Relaxed structures from a DFT study of these cases:
- interstitial Pd in CoSi2 (Fm-3m)
- Pd on Co's site in CoSi2 (Fm-3m)
- Pd on Si's site in CoSi2 (Fm-3m)

They can include metastable forms and reference structures, such as a clean host or a free molecule. Learned potentials proposed many of the starting structures, and made any amorphous part.

A periodic cell (Co64PdSi128), relaxed in r2SCAN:
193
Lattice="0 10.632 10.632 10.632 0 10.632 10.632 10.632 0" pbc="T T T"
Co 7.974 7.974 0.004
Co 2.658 2.658 0.074
Si 1.217 1.217 1.217
Si 4.098 4.098 1.217
Si 6.655 6.655 1.333
Si 9.293 9.293 1.333
Co 2.658 0.074 2.658
Co 0.074 2.658 2.658
Pd 2.658 2.658 2.658
Co 5.242 2.658 2.658
Co 2.658 5.242 2.658
Si 6.648 3.988 3.988
Si 3.988 6.648 3.988
Si 9.304 6.644 3.981
Si 6.655 6.655 3.983
Si 6.644 9.304 3.981
Si 9.293 9.293 3.983
Si 11.96 9.3 3.988
Si 9.3 11.96 3.988
Si 4.098 1.217 4.098
Si 1.217 4.098 4.098
Si 4.098 4.098 4.098
Si 11.849 11.849 4.098
Co 2.658 2.658 5.242
Co 10.632 5.316 5.316
Co 7.974 7.974 5.312
Co 5.316 10.632 5.316
Co 5.362 5.362 5.362
Co 10.586 10.586 5.362
Si 3.988 3.988 6.648
Si 9.304 3.981 6.644
Si 9.306 6.642 6.642
Si 11.967 6.644 6.644
Si 3.981 9.304 6.644
Si 6.642 9.306 6.642
Si 6.644 11.967 6.644
Si 11.96 11.96 6.648
Si 14.62 11.96 6.648
Si 11.96 14.62 6.648
Si 6.655 1.333 6.655
Si 6.655 3.983 6.655
Si 1.333 6.655 6.655
Si 3.983 6.655 6.655
Si 6.67 6.67 6.67
Si 9.278 9.278 6.67
Si 11.965 9.293 6.655
Si 14.615 9.293 6.655
Si 9.293 11.965 6.655
Si 9.293 14.615 6.655
Co 7.974 0.004 7.974
Co 7.974 5.312 7.974
Co 0.004 7.974 7.974
Co 5.312 7.974 7.974
Co 10.636 7.974 7.974
Co 15.944 7.974 7.974
Co 7.974 10.636 7.974
Co 13.29 10.642 7.968
Co 10.642 13.29 7.968
Co 15.938 13.29 7.968
Co 7.974 15.944 7.974
Co 13.29 15.938 7.968
Si 9.293 1.333 9.293
Si 6.644 3.981 9.304
Si 9.293 3.983 9.293
Si 11.96 3.988 9.3
Si 3.981 6.644 9.304
Si 6.642 6.642 9.306
Si 9.278 6.67 9.278
Si 11.965 6.655 9.293
Si 14.615 6.655 9.293
Si 1.333 9.293 9.293
Si 3.983 9.293 9.293
Si 6.67 9.278 9.278
Si 9.306 9.306 9.306
Si 11.967 9.304 9.304
Si 14.613 9.304 9.304
Si 17.274 9.306 9.306
Si 3.988 11.96 9.3
Si 6.655 11.965 9.293
Si 9.304 11.967 9.304
Si 11.961 11.961 9.309
Si 14.619 11.961 9.309
Si 17.276 11.967 9.304
Si 6.655 14.615 9.293
Si 9.304 14.613 9.304
Si 11.961 14.619 9.309
Si 14.619 14.619 9.309
Si 9.306 17.274 9.306
Si 11.967 17.276 9.304
Co 5.316 5.316 10.632
Co 10.586 5.362 10.586
Co 7.974 7.974 10.636
Co 13.29 7.968 10.642
Co 5.362 10.586 10.586
Co 10.632 10.632 10.632
Co 15.948 10.632 10.632
Co 7.968 13.29 10.642
Co 13.29 13.29 10.633
Co 18.612 13.29 10.642
Co 10.632 15.948 10.632
Co 13.29 18.612 10.642
Si 11.849 4.098 11.849
Si 4.098 11.849 11.849
Si 9.3 3.988 11.96
Si 6.644 6.644 11.967
Si 11.96 6.648 11.96
Si 14.62 6.648 11.96
Si 9.293 6.655 11.965
Si 3.988 9.3 11.96
Si 6.655 9.293 11.965
Si 9.304 9.304 11.967
Si 11.961 9.309 11.961
Si 14.619 9.309 11.961
Si 17.276 9.304 11.967
Si 6.648 11.96 11.96
Si 9.309 11.961 11.961
Si 11.96 11.96 11.96
Si 14.62 11.96 11.96
Si 17.271 11.961 11.961
Si 19.932 11.96 11.96
Si 6.648 14.62 11.96
Si 9.309 14.619 11.961
Si 11.96 14.62 11.96
Si 14.62 14.62 11.96
Si 17.271 14.619 11.961
Si 9.304 17.276 11.967
Si 11.961 17.271 11.961
Si 14.619 17.271 11.961
Si 11.96 19.932 11.96
Co 10.642 7.968 13.29
Co 15.938 7.968 13.29
Co 7.968 10.642 13.29
Co 13.29 10.633 13.29
Co 18.612 10.642 13.29
Co 10.633 13.29 13.29
Co 15.947 13.29 13.29
Co 7.968 15.938 13.29
Co 13.29 15.947 13.29
Co 18.612 15.938 13.29
Co 10.642 18.612 13.29
Co 15.938 18.612 13.29
Si 11.96 6.648 14.62
Si 9.293 6.655 14.615
Si 6.655 9.293 14.615
Si 9.304 9.304 14.613
Si 11.961 9.309 14.619
Si 14.619 9.309 14.619
Si 6.648 11.96 14.62
Si 9.309 11.961 14.619
Si 11.96 11.96 14.62
Si 14.62 11.96 14.62
Si 17.271 11.961 14.619
Si 9.309 14.619 14.619
Si 11.96 14.62 14.62
Si 14.62 14.62 14.62
Si 17.271 14.619 14.619
Si 19.932 14.62 14.62
Si 11.961 17.271 14.619
Si 14.619 17.271 14.619
Si 17.276 17.276 14.613
Si 14.62 19.932 14.62
Co 7.974 7.974 15.944
Co 13.29 7.968 15.938
Co 10.632 10.632 15.948
Co 7.968 13.29 15.938
Co 13.29 13.29 15.947
Co 18.612 13.29 15.938
Co 15.948 15.948 15.948
Co 13.29 18.612 15.938
Co 21.218 15.994 15.994
Co 15.994 21.218 15.994
Si 9.306 9.306 17.274
Si 11.967 9.304 17.276
Si 9.304 11.967 17.276
Si 11.961 11.961 17.271
Si 14.619 11.961 17.271
Si 11.961 14.619 17.271
Si 14.619 14.619 17.271
Si 17.276 14.613 17.276
Si 14.613 17.276 17.276
Si 17.274 17.274 17.274
Si 19.91 17.302 17.302
Si 17.302 19.91 17.302
Co 13.29 10.642 18.612
Co 10.642 13.29 18.612
Co 15.938 13.29 18.612
Co 13.29 15.938 18.612
Si 11.96 11.96 19.932
Si 14.62 14.62 19.932
Si 17.302 17.302 19.91
Si 19.91 19.91 19.91
Co 15.994 15.994 21.218
Co 21.218 21.218 21.218

A periodic cell (Co63PdSi128), relaxed in r2SCAN:
192
Lattice="0 10.632 10.632 10.632 0 10.632 10.632 10.632 0" pbc="T T T"
Pd 0 0 0
Co 2.67 2.67 0
Co 5.316 5.316 0
Co 7.962 7.962 0
Si 3.994 3.994 1.333
Si 6.638 6.638 1.333
Si 1.413 1.413 1.413
Si 9.219 9.219 1.413
Co 2.67 0 2.67
Co 0 2.67 2.67
Co 5.319 2.66 2.66
Co 2.66 5.319 2.66
Co 7.972 5.313 2.66
Co 5.313 7.972 2.66
Co 10.632 7.962 2.67
Co 7.962 10.632 2.67
Si 3.994 1.333 3.994
Si 1.333 3.994 3.994
Si 3.988 3.988 3.988
Si 6.644 3.988 3.988
Si 3.988 6.644 3.988
Si 6.644 6.644 3.988
Si 9.299 6.638 3.994
Si 6.638 9.299 3.994
Si 9.301 9.301 4.005
Si 11.963 9.301 4.005
Si 9.301 11.963 4.005
Si 11.963 11.963 4.005
Co 5.316 0 5.316
Co 2.66 2.66 5.319
Co 7.972 2.66 5.313
Co 0 5.316 5.316
Co 5.316 5.316 5.316
Co 10.632 5.316 5.316
Co 2.66 7.972 5.313
Co 7.972 7.972 5.319
Co 13.292 7.972 5.319
Co 5.316 10.632 5.316
Co 10.632 10.632 5.318
Co 7.972 13.292 5.319
Si 6.638 1.333 6.638
Si 3.988 3.988 6.644
Si 6.644 3.988 6.644
Si 9.299 3.994 6.638
Si 1.333 6.638 6.638
Si 3.988 6.644 6.644
Si 6.644 6.644 6.644
Si 9.304 6.646 6.646
Si 11.96 6.646 6.646
Si 3.994 9.299 6.638
Si 6.646 9.304 6.646
Si 9.302 9.302 6.649
Si 11.962 9.302 6.649
Si 14.618 9.304 6.646
Si 6.646 11.96 6.646
Si 9.302 11.962 6.649
Si 11.962 11.962 6.649
Si 14.618 11.96 6.646
Si 9.304 14.618 6.646
Si 11.96 14.618 6.646
Co 7.962 0 7.962
Co 5.313 2.66 7.972
Co 10.632 2.67 7.962
Co 2.66 5.313 7.972
Co 7.972 5.319 7.972
Co 13.292 5.319 7.972
Co 0 7.962 7.962
Co 5.319 7.972 7.972
Co 10.632 7.975 7.975
Co 15.945 7.972 7.972
Co 2.67 10.632 7.962
Co 7.975 10.632 7.975
Co 13.289 10.632 7.975
Co 5.319 13.292 7.972
Co 10.632 13.289 7.975
Co 7.972 15.945 7.972
Si 9.219 1.413 9.219
Si 1.413 9.219 9.219
Si 6.638 3.994 9.299
Si 9.301 4.005 9.301
Si 11.963 4.005 9.301
Si 3.994 6.638 9.299
Si 6.646 6.646 9.304
Si 9.302 6.649 9.302
Si 11.962 6.649 9.302
Si 14.618 6.646 9.304
Si 4.005 9.301 9.301
Si 6.649 9.302 9.302
Si 9.303 9.303 9.303
Si 11.96 9.303 9.303
Si 14.615 9.302 9.302
Si 17.259 9.301 9.301
Si 4.005 11.963 9.301
Si 6.649 11.962 9.302
Si 9.303 11.96 9.303
Si 11.96 11.96 9.303
Si 14.615 11.962 9.302
Si 17.259 11.963 9.301
Si 6.646 14.618 9.304
Si 9.302 14.615 9.302
Si 11.962 14.615 9.302
Si 14.618 14.618 9.304
Si 9.301 17.259 9.301
Si 11.963 17.259 9.301
Co 7.962 2.67 10.632
Co 5.316 5.316 10.632
Co 10.632 5.318 10.632
Co 2.67 7.962 10.632
Co 7.975 7.975 10.632
Co 13.289 7.975 10.632
Co 5.318 10.632 10.632
Co 10.632 10.632 10.632
Co 15.946 10.632 10.632
Co 7.975 13.289 10.632
Co 13.289 13.289 10.632
Co 10.632 15.946 10.632
Si 9.301 4.005 11.963
Si 11.963 4.005 11.963
Si 6.646 6.646 11.96
Si 9.302 6.649 11.962
Si 11.962 6.649 11.962
Si 14.618 6.646 11.96
Si 4.005 9.301 11.963
Si 6.649 9.302 11.962
Si 9.303 9.303 11.96
Si 11.96 9.303 11.96
Si 14.615 9.302 11.962
Si 17.259 9.301 11.963
Si 4.005 11.963 11.963
Si 6.649 11.962 11.962
Si 9.303 11.96 11.96
Si 11.96 11.96 11.96
Si 14.615 11.962 11.962
Si 17.259 11.963 11.963
Si 19.851 12.045 12.045
Si 6.646 14.618 11.96
Si 9.302 14.615 11.962
Si 11.962 14.615 11.962
Si 14.618 14.618 11.96
Si 17.27 14.626 11.965
Si 9.301 17.259 11.963
Si 11.963 17.259 11.963
Si 14.626 17.27 11.965
Si 12.045 19.851 12.045
Co 7.972 5.319 13.292
Co 5.319 7.972 13.292
Co 10.632 7.975 13.289
Co 7.975 10.632 13.289
Co 13.289 10.632 13.289
Co 10.632 13.289 13.289
Co 15.945 13.292 13.292
Co 13.292 15.945 13.292
Si 9.304 6.646 14.618
Si 11.96 6.646 14.618
Si 6.646 9.304 14.618
Si 9.302 9.302 14.615
Si 11.962 9.302 14.615
Si 14.618 9.304 14.618
Si 6.646 11.96 14.618
Si 9.302 11.962 14.615
Si 11.962 11.962 14.615
Si 14.618 11.96 14.618
Si 17.27 11.965 14.626
Si 9.304 14.618 14.618
Si 11.96 14.618 14.618
Si 14.62 14.62 14.62
Si 17.276 14.62 14.62
Si 19.931 14.626 14.626
Si 11.965 17.27 14.626
Si 14.62 17.276 14.62
Si 17.276 17.276 14.62
Si 14.626 19.931 14.626
Co 7.972 7.972 15.945
Co 10.632 10.632 15.946
Co 13.292 13.292 15.945
Co 15.948 15.948 15.948
Si 9.301 9.301 17.259
Si 11.963 9.301 17.259
Si 9.301 11.963 17.259
Si 11.963 11.963 17.259
Si 14.626 11.965 17.27
Si 11.965 14.626 17.27
Si 14.62 14.62 17.276
Si 17.276 14.62 17.276
Si 14.62 17.276 17.276
Si 17.276 17.276 17.276
Si 19.931 17.27 17.27
Si 17.27 19.931 17.27
Si 12.045 12.045 19.851
Si 14.626 14.626 19.931
Si 17.27 17.27 19.931
Si 19.851 19.851 19.851

A periodic cell (Co64PdSi127), relaxed in r2SCAN:
192
Lattice="0 10.632 10.632 10.632 0 10.632 10.632 10.632 0" pbc="T T T"
Pd 1.329 1.329 1.329
Si 4.007 4.007 1.325
Si 6.645 6.645 1.329
Si 9.283 9.283 1.325
Co 5.313 2.663 2.663
Co 2.663 5.313 2.663
Co 7.974 5.316 2.657
Co 5.316 7.974 2.657
Co 10.627 7.977 2.663
Co 7.977 10.627 2.663
Si 4.007 1.325 4.007
Si 1.325 4.007 4.007
Si 3.994 3.994 3.994
Si 6.648 3.99 3.99
Si 3.99 6.648 3.99
Si 6.645 6.645 3.984
Si 9.3 6.642 3.99
Si 6.642 9.3 3.99
Si 9.296 9.296 3.994
Si 11.965 9.283 4.007
Si 9.283 11.965 4.007
Si 11.961 11.961 4.025
Co 2.663 2.663 5.313
Co 7.974 2.657 5.316
Co 5.32 5.32 5.32
Co 10.633 5.316 5.316
Co 2.657 7.974 5.316
Co 7.97 7.97 5.32
Co 5.316 10.633 5.316
Co 10.627 10.627 5.313
Si 6.645 1.329 6.645
Si 3.99 3.99 6.648
Si 6.645 3.984 6.645
Si 9.3 3.99 6.642
Si 1.329 6.645 6.645
Si 3.984 6.645 6.645
Si 6.645 6.645 6.645
Si 9.305 6.645 6.645
Si 11.961 6.645 6.645
Si 3.99 9.3 6.642
Si 6.645 9.305 6.645
Si 9.3 9.3 6.648
Si 11.961 9.301 6.648
Si 14.617 9.305 6.647
Si 6.645 11.961 6.645
Si 9.301 11.961 6.648
Si 11.961 11.961 6.647
Si 14.621 11.96 6.648
Si 9.305 14.617 6.647
Si 11.96 14.621 6.648
Co 5.316 2.657 7.974
Co 10.627 2.663 7.977
Co 2.657 5.316 7.974
Co 7.97 5.32 7.97
Co 5.32 7.97 7.97
Co 10.633 7.974 7.974
Co 15.947 7.975 7.975
Co 2.663 10.627 7.977
Co 7.974 10.633 7.974
Co 13.288 10.634 7.975
Co 10.634 13.288 7.975
Co 7.975 15.947 7.975
Si 9.283 1.325 9.283
Si 6.642 3.99 9.3
Si 9.296 3.994 9.296
Si 11.965 4.007 9.283
Si 3.99 6.642 9.3
Si 6.645 6.645 9.305
Si 9.3 6.648 9.3
Si 11.961 6.648 9.301
Si 14.617 6.647 9.305
Si 1.325 9.283 9.283
Si 3.994 9.296 9.296
Si 6.648 9.3 9.3
Si 9.302 9.302 9.302
Si 11.962 9.302 9.302
Si 14.618 9.304 9.304
Si 17.274 9.305 9.305
Si 4.007 11.965 9.283
Si 6.648 11.961 9.301
Si 9.302 11.962 9.302
Si 11.961 11.961 9.306
Si 14.62 11.96 9.302
Si 17.274 11.96 9.301
Si 6.647 14.617 9.305
Si 9.304 14.618 9.304
Si 11.96 14.62 9.302
Si 14.62 14.62 9.302
Si 9.305 17.274 9.305
Si 11.96 17.274 9.301
Co 7.977 2.663 10.627
Co 5.316 5.316 10.633
Co 10.627 5.313 10.627
Co 2.663 7.977 10.627
Co 7.974 7.974 10.633
Co 13.288 7.975 10.634
Co 5.313 10.627 10.627
Co 10.63 10.63 10.63
Co 15.947 10.634 10.634
Co 7.975 13.288 10.634
Co 13.291 13.291 10.63
Co 10.634 15.947 10.634
Si 9.283 4.007 11.965
Si 11.961 4.025 11.961
Si 6.645 6.645 11.961
Si 9.301 6.648 11.961
Si 11.961 6.647 11.961
Si 14.621 6.648 11.96
Si 4.007 9.283 11.965
Si 6.648 9.301 11.961
Si 9.302 9.302 11.962
Si 11.961 9.306 11.961
Si 14.62 9.302 11.96
Si 17.274 9.301 11.96
Si 4.025 11.961 11.961
Si 6.647 11.961 11.961
Si 9.306 11.961 11.961
Si 11.961 11.961 11.961
Si 14.616 11.961 11.961
Si 17.275 11.961 11.961
Si 19.897 11.961 11.961
Si 6.648 14.621 11.96
Si 9.302 14.62 11.96
Si 11.961 14.616 11.961
Si 14.62 14.62 11.962
Si 17.274 14.621 11.961
Si 9.301 17.274 11.96
Si 11.961 17.275 11.961
Si 14.621 17.274 11.961
Si 11.961 19.897 11.961
Co 10.634 7.975 13.288
Co 7.975 10.634 13.288
Co 13.291 10.63 13.291
Co 10.63 13.291 13.291
Co 15.947 13.288 13.288
Co 21.227 13.326 13.326
Co 13.288 15.947 13.288
Co 18.6 15.954 13.294
Co 15.954 18.6 13.294
Co 13.326 21.227 13.326
Si 9.305 6.647 14.617
Si 11.96 6.648 14.621
Si 6.647 9.305 14.617
Si 9.304 9.304 14.618
Si 11.96 9.302 14.62
Si 14.62 9.302 14.62
Si 6.648 11.96 14.621
Si 9.302 11.96 14.62
Si 11.961 11.961 14.616
Si 14.62 11.962 14.62
Si 17.274 11.961 14.621
Si 9.302 14.62 14.62
Si 11.962 14.62 14.62
Si 14.618 14.618 14.618
Si 17.274 14.617 14.617
Si 19.926 14.628 14.628
Si 11.961 17.274 14.621
Si 14.617 17.274 14.617
Si 17.277 17.277 14.625
Si 14.628 19.926 14.628
Co 7.975 7.975 15.947
Co 10.634 10.634 15.947
Co 13.288 13.288 15.947
Co 15.947 15.947 15.947
Co 18.6 13.294 15.954
Co 21.26 15.954 15.954
Co 13.294 18.6 15.954
Co 15.954 21.26 15.954
Si 9.305 9.305 17.274
Si 11.96 9.301 17.274
Si 9.301 11.96 17.274
Si 11.961 11.961 17.275
Si 14.621 11.961 17.274
Si 11.961 14.621 17.274
Si 14.617 14.617 17.274
Si 17.277 14.625 17.277
Si 14.625 17.277 17.277
Si 17.277 17.277 17.277
Si 19.929 17.277 17.277
Si 17.277 19.929 17.277
Co 15.954 13.294 18.6
Co 13.294 15.954 18.6
Co 21.26 18.6 18.6
Co 18.6 21.26 18.6
Si 11.961 11.961 19.897
Si 14.628 14.628 19.926
Si 17.277 17.277 19.929
Si 19.926 19.926 19.926
Co 13.326 13.326 21.227
Co 21.227 21.227 21.227
Co 15.954 15.954 21.26
Co 18.6 18.6 21.26
